Relaxed point defects in BiSc3B4O12 (R32)

Each is one defect in a periodic cell, named by the atoms that it adds and removes. Nearby atoms may have rearranged, and its site needn't be the most stable one. Unless it was free, the lattice is the bulk crystal's, which may come from another functional.

O in place of one B atom (B15Bi4O49Sc12, charge +1), loosely relaxed in r2SCAN:
80
Lattice="-4.906 -8.4975 0 4.906 -8.4975 0 0 -5.665 10.5476" pbc="T T T"
Sc 0.456 -8.493 0.037
O -0.908 -7.402 1.149
B -2.273 -7.478 1.225
O -3.019 -6.333 1.187
O 2.057 -5.495 1.192
O -1.214 -4.008 1.193
O 0.635 -12.539 1.306
O -1.406 -11.306 1.341
B -0.028 -11.336 1.345
O 0.858 -2.925 1.32
B -0.511 -2.832 1.271
O -0.862 -15.327 1.438
O 0.668 -10.144 1.384
O 3.794 -10.094 1.356
O -2.953 -8.678 1.358
B 2.678 -6.715 1.377
O 1.869 -7.82 1.506
Bi 0.079 -5.582 2.477
Sc 0.465 -14.199 2.628
Sc -2.805 -10.337 2.564
Sc 2.267 -9.59 2.63
O -0.462 -8.504 3.577
O 2.072 -11.26 3.827
O 2.112 -13.643 3.871
O -0.814 -13.187 3.868
B -2.181 -13.147 3.945
B 2.773 -12.436 3.899
O -4.306 -9.73 3.912
B -0.049 -17.014 3.965
O 0.695 -15.851 3.98
O -2.813 -11.922 3.953
O -1.362 -9.514 3.978
O 3.472 -8.48 3.99
O 1.95 -5.8 4.027
O -0.754 -3.962 4
O -0.88 -7.24 4.085
O 0.835 -8.858 4.203
Sc 2.203 -15.197 5.308
Sc -4.423 -11.36 5.261
Bi 0.067 -11.288 5.342
Sc 2.214 -7.407 5.322
O -0.842 -18.847 6.49
O 2.054 -16.837 6.515
O -1.168 -15.27 6.5
O -2.875 -10.702 6.537
O 0.928 -14.192 6.59
B -0.443 -14.113 6.577
O 3.529 -14.131 6.573
O -4.184 -12.982 6.59
B 2.702 -10.302 6.592
B -2.173 -9.532 6.586
O 2.068 -9.089 6.629
O 0.671 -6.858 6.623
B 0.002 -5.655 6.596
O -1.022 -12.864 6.68
O 1.919 -11.456 6.682
O -0.799 -9.605 6.729
Bi 0.008 -16.987 7.918
Sc 2.216 -13.142 7.931
Sc -2.654 -12.32 7.886
Sc 0.478 -8.493 7.932
O 0.905 -19.773 9.121
O -2.865 -13.965 9.12
O 3.773 -12.476 9.109
O -0.866 -7.481 9.127
B -0.459 -19.779 9.157
B 2.674 -15.954 9.247
B -2.196 -15.162 9.235
O 0.673 -12.523 9.245
O -1.379 -11.286 9.219
B -0.003 -11.32 9.236
O 0.71 -10.14 9.247
O -1.105 -18.561 9.269
O 1.901 -17.098 9.321
O -2.927 -16.321 9.272
O -0.817 -15.243 9.33
O 2.051 -14.731 9.31
Sc 2.159 -18.803 10.504
Sc -2.655 -17.999 10.517
Bi -4.893 -14.133 10.482

O in place of one B atom (B15Bi4O49Sc12, charge -1), loosely relaxed in r2SCAN:
80
Lattice="-4.906 -8.4975 0 4.906 -8.4975 0 0 -5.665 10.5476" pbc="T T T"
Sc 2.206 -13.156 0.01
Sc 0.447 -8.463 0.019
Bi -4.844 -8.519 0.054
O -1.388 -11.307 1.173
O -0.806 -7.333 1.219
O 2.117 -5.466 1.153
O -1.19 -3.938 1.195
O 0.859 -2.751 1.181
O 0.657 -12.519 1.335
B -0.022 -11.319 1.29
O 0.67 -10.126 1.312
O 1.984 -7.819 1.33
B 2.737 -6.677 1.307
B -0.509 -2.749 1.262
O 3.742 -10.045 1.428
O -2.841 -8.627 1.449
B -2.165 -7.431 1.355
O -2.902 -6.267 1.373
O -0.8 -15.278 1.462
Sc -2.639 -10.372 2.61
Sc 2.145 -9.457 2.635
Bi 0.119 -5.457 2.596
Sc 0.457 -14.16 2.671
O -3.157 -12.189 3.704
O 1.934 -11.122 3.847
O -1.181 -10.392 3.848
B -2.287 -13.247 3.882
O -0.921 -13.153 3.867
O -4.224 -9.713 3.907
O -0.593 -8.168 3.946
B -0.005 -17.019 3.952
O 0.709 -15.83 3.978
B 2.612 -12.308 3.993
O 3.516 -8.512 3.964
O 0.822 -8.405 4.012
O 1.996 -5.96 4.017
O 1.88 -13.467 4.073
O -0.926 -3.868 4.061
O -0.895 -6.756 4.161
Bi -0.032 -11.38 5.22
Sc -4.449 -11.335 5.221
Sc 2.206 -15.147 5.336
Sc 2.222 -7.518 5.333
O -0.746 -18.653 6.445
O 1.961 -16.882 6.451
O -1.076 -15.476 6.524
O -2.861 -10.757 6.485
B -2.203 -9.549 6.527
O -4.27 -12.966 6.57
B 2.787 -10.32 6.623
O 2 -9.193 6.597
O 0.726 -6.848 6.635
B -0.009 -5.684 6.619
B -0.474 -14.236 6.65
O 0.9 -14.206 6.674
O 3.525 -14.241 6.692
O -1.209 -13.095 6.73
O -0.848 -9.548 6.681
O 2.245 -11.543 6.793
Bi 0.043 -17.006 7.91
Sc -2.701 -12.351 7.888
Sc 0.452 -8.521 7.889
Sc 2.242 -13.155 7.966
O -2.86 -16.365 9.137
O -2.934 -13.999 9.125
B -0.467 -19.847 9.229
O 0.902 -19.803 9.202
B -2.202 -15.166 9.191
O 3.813 -12.574 9.22
O 0.679 -12.515 9.23
O -1.398 -11.341 9.218
B -0.023 -11.334 9.217
O 0.656 -10.138 9.214
O -0.809 -7.442 9.168
O -1.154 -18.658 9.256
O 2.028 -17.16 9.348
B 2.721 -15.973 9.28
O -0.833 -15.169 9.313
O 2.025 -14.797 9.306
Sc 2.214 -9.486 10.476

O in place of one B atom (B15Bi4O49Sc12, charge -3), loosely relaxed in r2SCAN:
80
Lattice="-4.906 -8.4975 0 4.906 -8.4975 0 0 -5.665 10.5476" pbc="T T T"
Sc 2.205 -13.193 0.039
Bi 4.859 -8.529 0.061
O 2.231 -7.972 0.964
O 2.117 -5.583 1.111
O -1.392 -11.312 1.176
B -0.021 -11.342 1.242
O 0.727 -10.192 1.204
O -0.894 -7.512 1.151
B 2.806 -6.74 1.171
O -1.247 -3.97 1.194
O 0.625 -12.561 1.305
B -2.25 -7.505 1.321
B -0.49 -2.856 1.315
O 0.874 -2.913 1.267
O -0.741 -15.275 1.447
O -3.001 -8.66 1.396
O -2.895 -6.297 1.402
O 3.85 -10.096 1.47
Sc -2.699 -10.363 2.593
Sc 2.219 -9.465 2.602
Sc 0.45 -14.132 2.696
Bi -0.018 -5.922 2.867
O 0.881 -8.071 3.139
O 1.964 -11.144 3.745
O -1.184 -10.046 3.698
O -0.915 -13.058 3.827
B 0.017 -16.98 3.948
O -3.065 -12.036 3.871
O -4.215 -9.678 3.94
O 3.551 -8.463 3.934
O 0.707 -15.794 3.965
B -2.274 -13.142 3.961
B 2.628 -12.326 3.973
O 1.857 -13.444 4.053
O -0.924 -3.879 4.121
O -1.145 -6.921 4.242
O 1.989 -5.842 4.172
O 0.987 -8.797 4.412
Bi -0.016 -11.036 5.035
Sc -4.463 -11.322 5.233
Sc 2.224 -15.133 5.31
Sc 2.251 -7.498 5.337
O -0.75 -18.621 6.468
O 1.88 -16.831 6.521
O -1.04 -15.429 6.497
O -2.896 -10.696 6.549
B -0.487 -14.151 6.607
O 0.873 -14.07 6.607
O -4.301 -12.924 6.604
B -2.263 -9.482 6.586
O 3.522 -14.221 6.749
O -1.267 -13.054 6.719
B 2.791 -10.273 6.672
O -0.901 -9.439 6.704
O 2.047 -9.118 6.732
O 0.744 -6.802 6.685
B -0.02 -5.656 6.661
O 2.217 -11.485 6.77
Bi 0.014 -16.949 7.916
Sc 2.191 -13.132 7.915
Sc -2.721 -12.336 7.893
Sc 0.435 -8.473 7.927
O 1.863 -14.91 9.087
O -2.99 -13.974 9.129
O -0.905 -7.461 9.149
B -0.504 -19.842 9.235
O 0.863 -19.84 9.241
B 2.631 -16.035 9.194
B -2.288 -15.148 9.246
O 0.65 -12.528 9.218
O 3.735 -12.547 9.196
O -1.416 -11.351 9.225
B -0.042 -11.343 9.216
O 0.637 -10.148 9.201
O -1.173 -18.642 9.271
O 1.983 -17.24 9.323
O -2.972 -16.334 9.274
O -0.919 -15.167 9.328
Sc 0.447 -14.183 10.519
Sc 2.178 -9.562 10.535

O in place of one B atom (B15Bi4O49Sc12, charge -5), loosely relaxed in r2SCAN:
80
Lattice="-4.906 -8.4975 0 4.906 -8.4975 0 0 -5.665 10.5476" pbc="T T T"
Sc 2.273 -13.012 0.143
Sc -2.707 -12.29 0.076
Sc 0.527 -8.507 0.053
Bi 0.139 -16.833 0.309
O 3.182 -11.148 1.155
O 2.179 -7.891 1.226
O -0.78 -4.699 1.2
O -0.835 -14.961 1.286
O 0.671 -12.456 1.329
O 0.627 -10.074 1.342
O -2.678 -8.69 1.265
B -2.103 -7.449 1.3
O -0.727 -7.351 1.288
B 2.719 -6.635 1.268
O -2.944 -6.366 1.276
O 1.883 -5.545 1.274
B -0.556 -3.326 1.258
O 0.75 -2.911 1.294
O -1.432 -11.33 1.377
B -0.047 -11.273 1.357
O 4.572 -9.171 2.064
Sc 2.617 -9.556 2.586
Sc 0.49 -14.15 2.722
Sc -3.005 -10.219 2.704
Bi 0.137 -5.865 2.851
O 0.8 -8.204 3.727
O -0.772 -12.853 3.832
O 1.794 -11.196 3.81
O -1.001 -9.804 3.779
B -0.532 -8.512 3.845
O 2.165 -13.512 3.875
B -2.133 -13.11 3.943
B 2.682 -12.254 3.917
O -3.01 -12.078 3.885
O -2.579 -14.393 4.041
O 4.029 -12.084 3.99
O -1.399 -7.457 3.972
O 0.468 -15.426 4.102
O -3.752 -9.655 4.328
O 3.234 -8.962 4.308
Sc 2.008 -15.211 5.188
Bi 0.01 -11.246 5.187
Sc 2.349 -7.605 5.224
Sc -4.43 -11.143 5.271
O 3.512 -14.121 6.549
O 0.667 -6.828 6.549
O 1.963 -16.728 6.636
O -1.159 -15.338 6.64
B -0.528 -14.113 6.637
O 0.845 -14.078 6.616
O -4.224 -12.936 6.593
B -0.015 -5.628 6.569
O -0.828 -18.775 6.694
O -1.217 -12.93 6.67
O 2.019 -11.482 6.684
O -2.911 -10.596 6.73
B 2.705 -10.298 6.686
B -2.232 -9.409 6.679
O -0.864 -9.407 6.718
O 1.997 -9.124 6.722
Bi 0.02 -16.961 7.93
Sc 2.237 -13.14 7.889
Sc -2.73 -12.279 7.939
Sc 0.468 -8.394 7.931
O -2.735 -13.954 9.038
O 3.678 -12.358 9.057
O -0.864 -7.444 9.136
B 2.688 -15.979 9.234
O 1.981 -14.798 9.21
O 0.649 -12.503 9.238
B -0.014 -11.291 9.241
O -1.387 -11.247 9.222
O 0.711 -10.113 9.222
O 0.881 -19.784 9.326
B -0.491 -19.732 9.276
O 1.959 -17.155 9.303
O -2.907 -16.294 9.302
B -2.145 -15.148 9.255
O -1.105 -18.504 9.445
O -0.78 -15.257 9.429

O in place of one B atom (B15Bi4O49Sc12, charge -2, atomic moments summing to 0.9 μB), loosely relaxed in r2SCAN:
80
Lattice="-4.906 -8.4975 0 4.906 -8.4975 0 0 -5.665 10.5476" pbc="T T T"
Bi -4.856 -8.482 0.032
Sc 0.444 -8.466 0.049
O -1.386 -11.317 1.182
O -0.839 -7.341 1.207
O 2.094 -5.474 1.173
O -1.234 -3.97 1.209
O 0.844 -2.89 1.239
O 0.644 -12.54 1.284
B -0.016 -11.33 1.27
O 0.676 -10.142 1.304
B -2.202 -7.46 1.316
O -2.97 -6.321 1.289
B -0.524 -2.794 1.269
O 3.785 -10.064 1.407
O -2.868 -8.675 1.353
O 1.928 -7.805 1.433
B 2.713 -6.689 1.352
O -0.83 -15.286 1.46
Sc -2.684 -10.368 2.571
Bi 0.176 -5.458 2.575
Sc 0.446 -14.148 2.683
Sc 2.173 -9.492 2.689
O -3.131 -12.213 3.708
O 2.031 -11.279 3.663
O -0.916 -13.163 3.796
O -1.281 -10.182 3.812
O -1.703 -7.803 3.771
B 0.02 -17.007 3.945
B -2.253 -13.276 3.879
B 2.699 -12.428 3.921
O -4.188 -9.701 3.918
O 3.56 -8.543 3.937
O 0.657 -15.795 3.985
O 2.008 -13.602 3.977
O 1.991 -6 4.016
O -0.844 -3.938 4.095
O -0.8 -6.9 4.213
O 1.047 -8.948 4.301
Bi 0.186 -10.795 5.101
Sc -4.387 -11.346 5.215
Sc 2.245 -15.189 5.327
Sc 2.198 -7.633 5.281
O -0.684 -18.665 6.466
O 1.876 -16.88 6.509
O -1.052 -15.501 6.469
O -2.797 -10.74 6.47
B -0.458 -14.246 6.622
O -4.247 -12.953 6.568
B -2.225 -9.502 6.554
B 0.024 -5.676 6.634
O 0.922 -14.238 6.674
O 3.557 -14.248 6.703
B 2.86 -10.32 6.717
O -0.869 -9.37 6.697
O 0.772 -6.833 6.651
O -1.181 -13.125 6.769
O 2.294 -11.538 6.797
O 2.112 -9.17 6.807
Sc -2.643 -12.346 7.846
Bi 0.013 -16.964 7.872
Sc 2.227 -13.165 7.944
Sc 0.481 -8.453 7.95
O 0.899 -19.765 9.134
O -2.958 -13.949 9.119
B -0.466 -19.838 9.186
O -1.184 -18.668 9.248
B -2.224 -15.106 9.246
O 3.824 -12.57 9.176
O -1.382 -11.329 9.207
B -0.009 -11.323 9.222
O 0.66 -10.12 9.222
O -0.816 -7.423 9.181
O -2.907 -16.295 9.267
B 2.716 -15.96 9.308
O -0.859 -15.113 9.342
O 2.035 -14.773 9.346
O 0.704 -12.497 9.258
O 2.029 -17.141 9.367
Sc 2.18 -18.836 10.53
Sc -2.673 -17.992 10.48

O in place of one B atom (B15Bi4O49Sc12, charge -4, atomic moments summing to 0.9 μB), loosely relaxed in r2SCAN:
80
Lattice="-4.906 -8.4975 0 4.906 -8.4975 0 0 -5.665 10.5476" pbc="T T T"
Sc 2.177 -13.162 0.005
Sc 2.146 -3.902 0.044
Bi 4.792 -8.563 0.071
O 2.277 -8.032 0.858
O -0.904 -7.56 1.148
B 2.795 -6.784 1.137
O 2.075 -5.643 1.107
O -1.397 -11.318 1.183
B -0.025 -11.339 1.238
O 0.714 -10.178 1.199
O -1.282 -3.943 1.153
O 0.612 -12.56 1.28
B -2.27 -7.528 1.277
O -2.911 -6.321 1.31
O -0.757 -15.285 1.432
O -3.025 -8.679 1.383
O 0.87 -2.985 1.402
B -0.495 -2.87 1.377
O 3.873 -10.097 1.541
Sc -2.642 -10.336 2.621
Sc 0.472 -14.152 2.662
Sc 2.173 -9.454 2.666
Bi 0.017 -6.007 2.868
O 1.197 -7.79 3.156
O 1.926 -11.267 3.587
O -1.05 -9.976 3.593
O -0.893 -13.16 3.777
B 0.068 -16.998 3.947
O 0.76 -15.813 3.913
O 1.985 -13.548 3.936
B 2.67 -12.371 3.876
O 3.613 -8.503 3.949
B -2.234 -13.121 4.018
O -2.921 -11.944 3.958
O -4.14 -9.68 3.982
O -0.896 -3.833 4.117
O -1.061 -7.028 4.294
O 1.932 -5.728 4.309
O 1.202 -9.206 4.747
Bi 0.011 -10.991 5.023
Sc -4.437 -11.34 5.23
Sc 2.174 -7.54 5.226
Sc 2.26 -15.159 5.272
O -1.03 -15.399 6.353
O -0.755 -18.703 6.467
O 1.873 -16.815 6.512
B -0.495 -14.127 6.519
O 0.87 -14.008 6.493
O -4.294 -12.929 6.613
O -2.91 -10.677 6.582
B -2.274 -9.467 6.619
O 3.507 -14.174 6.707
O -1.286 -13.056 6.745
O -0.91 -9.43 6.75
O 0.715 -6.813 6.692
B -0.026 -5.653 6.654
O 2.076 -11.35 6.79
B 2.797 -10.211 6.761
O 2.284 -8.96 7.042
Bi -0.114 -16.928 7.826
Sc 2.15 -13.094 7.855
Sc -2.733 -12.331 7.893
Sc 0.433 -8.453 7.959
O 1.783 -14.899 8.985
B 2.548 -16.029 9.13
O -3.015 -13.936 9.149
O 3.694 -12.53 9.145
O -0.986 -7.454 9.116
B -0.538 -19.827 9.223
O 0.826 -19.824 9.222
O 0.618 -12.521 9.199
O -1.436 -11.332 9.221
B -0.065 -11.329 9.221
O 0.616 -10.137 9.241
O -1.216 -18.631 9.301
O 1.898 -17.222 9.294
O -0.989 -15.201 9.325
B -2.36 -15.126 9.313
O -3.122 -16.257 9.459
Sc 0.432 -14.203 10.48

O in place of one Bi atom (B16Bi3O49Sc12, charge -1), loosely relaxed in r2SCAN:
80
Lattice="-4.906 -8.4975 0 4.906 -8.4975 0 0 -5.665 10.5476" pbc="T T T"
Sc 2.213 -13.111 -0.001
O -2.79 -8.647 1.114
O -0.991 -4.191 1.134
B -2.12 -7.355 1.235
O -0.78 -7.403 1.215
O 1.78 -5.522 1.185
O -1.38 -11.376 1.327
B 0.003 -11.317 1.329
O 0.631 -10.096 1.32
O 2.011 -7.85 1.347
B 2.637 -6.628 1.344
B -0.466 -2.899 1.301
O 0.915 -2.816 1.29
O 0.75 -12.47 1.365
O -2.86 -6.262 1.352
O -0.963 -14.95 1.532
O 3.643 -10.355 1.525
Sc 0.438 -14.156 2.628
Sc -2.711 -10.416 2.636
Sc 2.255 -9.512 2.61
Bi -0.006 -5.649 2.641
O -1.125 -9.75 3.793
B 0.006 -16.999 3.93
O 0.694 -15.811 3.916
O 2.017 -13.513 3.949
O -0.829 -13.103 3.917
O -2.921 -11.991 3.943
O 1.914 -11.152 3.891
O -4.188 -9.687 3.924
B -0.486 -8.533 3.938
B -2.2 -13.168 3.98
B 2.661 -12.31 3.962
O 0.88 -8.501 3.968
O 3.541 -8.523 3.977
O -1.194 -7.36 4.028
O -0.871 -3.795 4.041
O 2.009 -5.842 4.064
Sc 2.206 -15.156 5.252
Sc -4.462 -11.322 5.269
Bi 0.029 -11.34 5.277
Sc 2.22 -7.51 5.277
O -0.854 -18.816 6.502
O 1.971 -16.821 6.479
O -1.151 -15.354 6.501
O 3.543 -14.165 6.545
O 0.878 -14.13 6.54
B -0.488 -14.151 6.596
O -4.21 -12.961 6.602
O 1.96 -11.514 6.646
O -2.911 -10.675 6.59
B 2.674 -10.341 6.575
B -2.212 -9.484 6.561
O -0.844 -9.525 6.62
O 1.996 -9.157 6.568
O 0.72 -6.837 6.615
B 0.008 -5.663 6.595
O -1.169 -12.964 6.757
Bi -0.003 -17.016 7.918
Sc 2.267 -13.16 7.912
Sc -2.727 -12.253 7.898
Sc 0.434 -8.492 7.905
O 3.661 -12.339 9.012
O -0.951 -7.676 8.999
B -0.469 -19.779 9.244
O -2.854 -16.414 9.179
B 2.644 -16.034 9.185
O 1.985 -14.828 9.16
O 0.644 -12.562 9.2
O -1.382 -11.306 9.205
B 0.002 -11.349 9.196
O 0.734 -10.186 9.164
O 0.914 -19.843 9.252
B -2.135 -15.307 9.301
O -0.799 -15.228 9.329
O -1.013 -18.498 9.412
O 1.814 -17.155 9.355
O -2.842 -14.026 9.405
O -3.733 -14.169 10.546
Sc 0.594 -14.161 10.535
Sc 2.202 -9.561 10.533

O in place of one Bi atom (B16Bi3O49Sc12, charge -3), loosely relaxed in r2SCAN:
80
Lattice="-4.906 -8.4975 0 4.906 -8.4975 0 0 -5.665 10.5476" pbc="T T T"
Sc 0.506 -8.498 0.034
Sc 2.126 -3.836 0.043
O -0.78 -7.285 1.16
O 1.78 -5.532 1.169
O -1.058 -4.193 1.151
O 0.722 -12.491 1.347
B -2.165 -7.462 1.32
O -2.92 -6.31 1.297
O -1.405 -11.419 1.364
B -0.03 -11.335 1.362
O 0.584 -10.103 1.411
O 1.957 -7.857 1.387
B 2.611 -6.647 1.364
B -0.519 -2.91 1.352
O 0.855 -2.852 1.378
O -2.665 -8.675 1.542
O -0.991 -14.997 1.567
O 3.592 -10.36 1.553
Sc 0.449 -14.201 2.609
Sc -2.705 -10.297 2.621
Bi -0.02 -5.674 2.595
Sc 2.218 -9.518 2.652
O -0.822 -13.111 3.878
O -2.917 -12.011 3.931
O 1.909 -11.171 3.907
O -1.139 -9.753 3.919
B -0.008 -16.996 3.963
O 0.665 -15.799 3.984
O 2.015 -13.534 3.953
B -2.197 -13.175 3.957
B 2.656 -12.325 3.962
O -4.211 -9.678 3.961
B -0.489 -8.539 4.004
O 0.878 -8.516 4.022
O 3.526 -8.523 3.991
O -0.881 -3.808 4.022
O -1.175 -7.349 4.065
O 2.039 -5.871 4.054
Sc -4.437 -11.333 5.232
Sc 2.207 -15.168 5.283
Bi -0.018 -11.367 5.305
Sc 2.237 -7.504 5.306
O -0.872 -18.881 6.478
O 2.074 -16.832 6.494
O -4.204 -12.987 6.464
O -2.868 -10.696 6.517
O -1.147 -15.373 6.559
B -0.486 -14.174 6.616
O 0.887 -14.159 6.594
O 3.532 -14.15 6.574
B 2.666 -10.352 6.596
B -2.156 -9.526 6.558
O 2.022 -9.148 6.615
O 0.684 -6.86 6.575
B 0.002 -5.666 6.567
O -1.156 -12.969 6.689
O 1.921 -11.507 6.702
O -0.789 -9.583 6.691
Sc -2.787 -12.365 7.91
Sc 0.459 -8.451 7.945
Bi 0.114 -17.169 8.003
Sc 2.262 -13.158 7.952
O 0.833 -19.5 8.99
O 3.713 -12.338 8.986
O -0.943 -7.637 9.003
O -3.728 -13.668 9.145
B -0.534 -19.698 9.153
O -2.294 -14.007 9.192
O 0.603 -12.561 9.197
O -1.422 -11.279 9.18
B -0.044 -11.342 9.202
O 0.692 -10.175 9.21
O -2.903 -16.338 9.261
B 2.673 -15.974 9.274
B -2.002 -15.355 9.304
O 2.027 -14.761 9.271
O -1.188 -18.489 9.386
O 1.858 -17.089 9.487
O -0.656 -15.537 9.454
Sc 2.191 -18.844 10.546

O in place of one Bi atom (B16Bi3O49Sc12, charge -2, atomic moments summing to 0.8 μB), loosely relaxed in r2SCAN:
80
Lattice="-4.906 -8.4975 0 4.906 -8.4975 0 0 -5.665 10.5476" pbc="T T T"
Sc 2.204 -13.17 0.01
Sc 0.576 -8.494 0.048
Sc 2.172 -3.897 0.048
O -0.747 -7.301 1.167
O 1.778 -5.56 1.186
O -1.028 -4.214 1.153
B -2.133 -7.477 1.318
O -2.888 -6.329 1.322
O 0.762 -12.49 1.362
O -1.375 -11.438 1.354
B 0.001 -11.342 1.356
O 0.614 -10.109 1.389
O -2.638 -8.71 1.431
O 2.02 -7.878 1.392
B 2.644 -6.654 1.367
B -0.486 -2.928 1.352
O 0.89 -2.881 1.37
O -0.96 -14.968 1.538
O 3.625 -10.38 1.563
Sc 0.47 -14.191 2.615
Sc -2.684 -10.304 2.59
Bi -0.027 -5.674 2.592
Sc 2.249 -9.535 2.651
O 2.045 -13.535 3.939
O -0.801 -13.088 3.898
O 1.895 -11.175 3.902
O -1.106 -9.77 3.886
O -4.184 -9.667 3.94
B 0.003 -16.993 3.961
O 0.666 -15.792 3.976
B -2.18 -13.157 3.981
B 2.664 -12.319 3.962
O -2.898 -11.99 3.956
B -0.475 -8.546 4
O 0.894 -8.513 4.031
O 3.537 -8.533 4.012
O -0.877 -3.776 4.034
O -1.179 -7.371 4.068
O 2.061 -5.853 4.079
Sc -4.44 -11.31 5.21
Sc 2.209 -15.148 5.259
Bi 0.002 -11.347 5.262
Sc 2.23 -7.495 5.306
O -0.826 -18.819 6.509
O 2.003 -16.804 6.501
O 0.871 -14.112 6.547
O -4.212 -12.961 6.497
O -1.156 -15.338 6.58
B -0.497 -14.131 6.613
O 3.532 -14.144 6.563
O -2.897 -10.656 6.555
B 2.701 -10.323 6.62
B -2.188 -9.475 6.569
O 0.699 -6.834 6.626
B -0.004 -5.652 6.57
O -1.181 -12.941 6.72
O 1.973 -11.484 6.685
O -0.825 -9.521 6.666
O 2.054 -9.117 6.659
Sc 2.24 -13.144 7.932
Sc -2.779 -12.244 7.851
Bi 0.034 -17.054 7.952
Sc 0.435 -8.491 7.951
O -3.925 -13.89 9.047
O 3.636 -12.316 9.029
O -0.969 -7.686 9.014
O -2.577 -14.013 9.131
B -0.521 -19.729 9.21
O 0.864 -19.717 9.165
B 2.633 -16.03 9.222
O 1.984 -14.816 9.189
O 0.601 -12.582 9.196
B -0.032 -11.36 9.197
O -1.414 -11.301 9.169
O 0.712 -10.201 9.202
O -2.936 -16.365 9.313
O -1.102 -18.467 9.383
O 1.81 -17.149 9.412
B -2.084 -15.366 9.396
O -0.754 -15.377 9.49

Sc in place of one O atom (B16Bi4O47Sc13, charge +1), loosely relaxed in r2SCAN:
80
Lattice="-4.906 -8.4975 0 4.906 -8.4975 0 0 -5.665 10.5476" pbc="T T T"
Sc -2.681 -12.324 0.044
Sc 0.54 -8.466 0.022
O -0.906 -7.481 1.161
O 2.246 -5.519 1.222
O -1.215 -4.051 1.216
O 0.651 -12.493 1.309
B -0.01 -11.284 1.313
O 0.709 -10.107 1.338
B -2.274 -7.534 1.325
O -3.061 -6.393 1.298
O -1.378 -11.271 1.352
O 2.371 -7.884 1.376
B 2.99 -6.637 1.444
B -0.485 -2.901 1.409
O 0.887 -2.988 1.457
O 3.828 -10.176 1.64
O -2.975 -8.705 1.574
Sc -0.133 -16.83 1.741
Bi 0.033 -5.642 2.648
Sc 0.423 -14.019 2.656
Sc -2.649 -10.392 2.724
Sc 2.138 -9.561 2.719
O 0.665 -15.825 3.861
O 1.998 -13.531 3.917
O -0.888 -13.192 3.923
B 2.72 -12.369 3.937
O 2.043 -11.181 3.899
O -1.185 -9.602 3.885
O 0.875 -8.461 3.935
B -0.496 -8.425 3.925
B -2.253 -13.166 4.025
O -4.237 -9.69 4.045
O 3.524 -8.49 4.003
O -1.115 -7.191 3.969
O -0.805 -3.944 4.006
B -0.011 -17.006 4.125
O -2.86 -11.944 4.083
O 1.882 -5.806 4.074
Sc 2.242 -15.144 5.253
Sc -4.468 -11.386 5.338
Bi -0.032 -11.292 5.297
Sc 2.139 -7.449 5.309
O 2.095 -16.775 6.466
O -1.268 -15.23 6.493
O 0.858 -14.199 6.549
O 3.492 -14.051 6.52
O 3.989 -10.416 6.519
B -0.509 -14.103 6.554
O -4.143 -13.019 6.58
O -2.973 -10.629 6.644
B 2.632 -10.342 6.588
B -2.206 -9.493 6.591
O 2.016 -9.118 6.606
O 0.566 -6.924 6.567
O -1.068 -12.839 6.672
O 1.824 -11.468 6.67
O -0.829 -9.631 6.704
B -0.029 -5.667 6.656
Bi -0.01 -16.946 7.905
Sc 2.115 -13.137 7.856
Sc -2.637 -12.284 7.896
Sc 0.474 -8.555 7.929
O 3.479 -12.209 9.07
O 0.807 -19.944 9.228
B -0.546 -19.68 9.194
O 2.12 -14.797 9.243
O -2.588 -13.897 9.177
O 0.587 -12.566 9.222
B -0.006 -11.319 9.242
O -1.38 -11.21 9.215
O -0.963 -7.819 9.203
O -1.016 -18.388 9.344
O -2.956 -16.242 9.286
B 2.604 -16.092 9.255
B -2.096 -15.164 9.282
O 0.781 -10.189 9.251
O 1.734 -17.166 9.351
O -0.724 -15.354 9.393
Bi -0.044 -5.607 9.416
Sc 2.165 -18.865 10.546

Sc in place of one O atom (B16Bi4O47Sc13, charge +3), loosely relaxed in r2SCAN:
80
Lattice="-4.906 -8.4975 0 4.906 -8.4975 0 0 -5.665 10.5476" pbc="T T T"
Bi 4.874 -8.466 0.044
Sc 2.035 -3.918 0.04
O 0.341 -10.283 0.757
B -0.21 -11.511 1.106
O 1.899 -8.074 1.178
O -0.847 -7.361 1.225
O -3.036 -6.407 1.172
O 1.743 -5.694 1.187
O 0.65 -12.549 1.3
B -2.234 -7.509 1.29
B 2.533 -6.834 1.315
O -1.205 -4.055 1.298
O -1.54 -11.581 1.369
O -2.812 -8.735 1.432
O -1.022 -15.254 1.531
O 0.783 -2.817 1.545
B -0.583 -2.857 1.597
O 3.56 -10.24 1.986
Sc 1.51 -9.823 2.244
Sc 0.459 -14.231 2.585
Sc -2.585 -10.319 2.648
Bi -0.067 -5.695 2.585
O -0.581 -9.74 3.454
O 2.375 -13.68 3.69
O 1.866 -11.328 3.817
O 0.937 -15.766 3.914
O -0.705 -13.207 3.933
B 2.76 -12.405 3.886
B -2.074 -13.119 4.029
B -0.046 -8.573 3.964
O 1.395 -8.605 4.028
B 0.155 -16.833 4.11
O 4.086 -12.072 4.137
O -4.184 -9.635 4.071
O 2.014 -5.717 4.11
O -2.596 -11.836 4.154
Sc 3.519 -9.976 4.161
O -0.745 -7.433 4.216
Sc 2.433 -15.169 5.23
Sc -4.172 -11.398 5.415
Bi -0.008 -11.433 5.407
Sc 2.32 -7.258 5.421
O -0.905 -18.756 6.249
O 1.001 -13.856 6.286
O 2.002 -16.737 6.526
O -0.883 -15.319 6.476
B -0.339 -14.064 6.513
O 3.601 -14.108 6.584
O -0.816 -9.463 6.638
O -4.166 -12.931 6.694
O -1.136 -12.948 6.735
B 2.676 -10.203 6.708
B -2.192 -9.417 6.658
O 0.78 -6.785 6.706
B 0.058 -5.623 6.664
O 1.924 -11.337 6.798
O -2.888 -10.599 6.773
O 2.139 -8.954 6.79
Sc 2.261 -13.098 7.85
Bi 0.029 -16.916 7.951
Sc -2.687 -12.325 8.033
Sc 0.419 -8.428 7.972
O 1.747 -14.863 8.936
B 2.592 -15.937 9.144
O 0.691 -12.466 9.104
O 0.829 -19.755 9.228
O -1.04 -15.144 9.158
O -3.116 -13.964 9.238
O 3.788 -12.605 9.226
B -0.04 -11.306 9.203
O 0.561 -10.083 9.231
O -0.946 -7.284 9.183
B -0.536 -19.828 9.277
O -1.288 -18.677 9.328
O 2 -17.167 9.29
B -2.402 -15.159 9.287
O -1.402 -11.389 9.311
O -3.098 -16.317 9.445
Sc 0.298 -14.07 10.305
Sc 2.195 -18.817 10.539
